Relaxed surfaces of ScSb (Fm-3m)

Miller indices refer to the conventional cell with roughly a = 5.9 Å. A slab's termination, or an adsorbate's site, needn't be the most stable one. Unless it was free, the lattice is the bulk crystal's, which may come from another functional.

A (100) slab (3 Sb and 3 Sc atoms), relaxed in RPBE:
6
Lattice="4.2045 0 0 0 4.2045 0 0 0 20.8461" pbc="T T F"
Sb 0 0 7.333
Sc 2.102 2.102 7.572
Sc 0 0 10.423
Sb 2.102 2.102 10.423
Sc 2.102 2.102 13.274
Sb 0 0 13.513

A (100) slab with O added as an adsorbate (1 O, 6 Sb and 6 Sc atoms), relaxed in RPBE with the first 8 atoms held:
13
Lattice="4.2045 4.2045 0 -4.2045 4.2045 0 0 0 20.8461" pbc="T T F"
Sb 0 0 6.083
Sb 0 4.205 6.083
Sc -2.102 2.102 6.322
Sc 2.102 2.102 6.322
Sc 0 0 9.173
Sb -2.102 2.102 9.173
Sb 2.102 2.102 9.173
Sc 0 4.205 9.173
Sc -1.664 6.241 12.086
Sc 1.664 6.241 12.086
Sb 0 3.748 12.163
Sb 0 0.621 12.326
O 0 6.837 12.975

A (100) slab with O added as an adsorbate (1 O, 6 Sb and 6 Sc atoms), relaxed in RPBE with the first 8 atoms held:
13
Lattice="4.2045 4.2045 0 -4.2045 4.2045 0 0 0 20.8461" pbc="T T F"
Sb 0 0 6.083
Sb 0 4.205 6.083
Sc -2.102 2.102 6.322
Sc 2.102 2.102 6.322
Sc 0 0 9.173
Sb -2.102 2.102 9.173
Sb 2.102 2.102 9.173
Sc 0 4.205 9.173
Sc -1.667 2.102 12.096
Sc 1.667 2.102 12.096
Sb 0 4.803 12.263
Sb 0 7.81 12.263
O 0 2.102 13.063

A (100) slab (6 Sb and 6 Sc atoms), relaxed in RPBE with the first 8 atoms held:
12
Lattice="4.2045 4.2045 0 -4.2045 4.2045 0 0 0 20.8461" pbc="T T F"
Sb 0 0 6.083
Sb 0 4.205 6.083
Sc -2.102 2.102 6.322
Sc 2.102 2.102 6.322
Sc 0 0 9.173
Sb -2.102 2.102 9.173
Sb 2.102 2.102 9.173
Sc 0 4.205 9.173
Sc -2.106 6.28 12.026
Sc 2.106 6.28 12.026
Sb 0 4.184 12.256
Sb 0 8.378 12.257
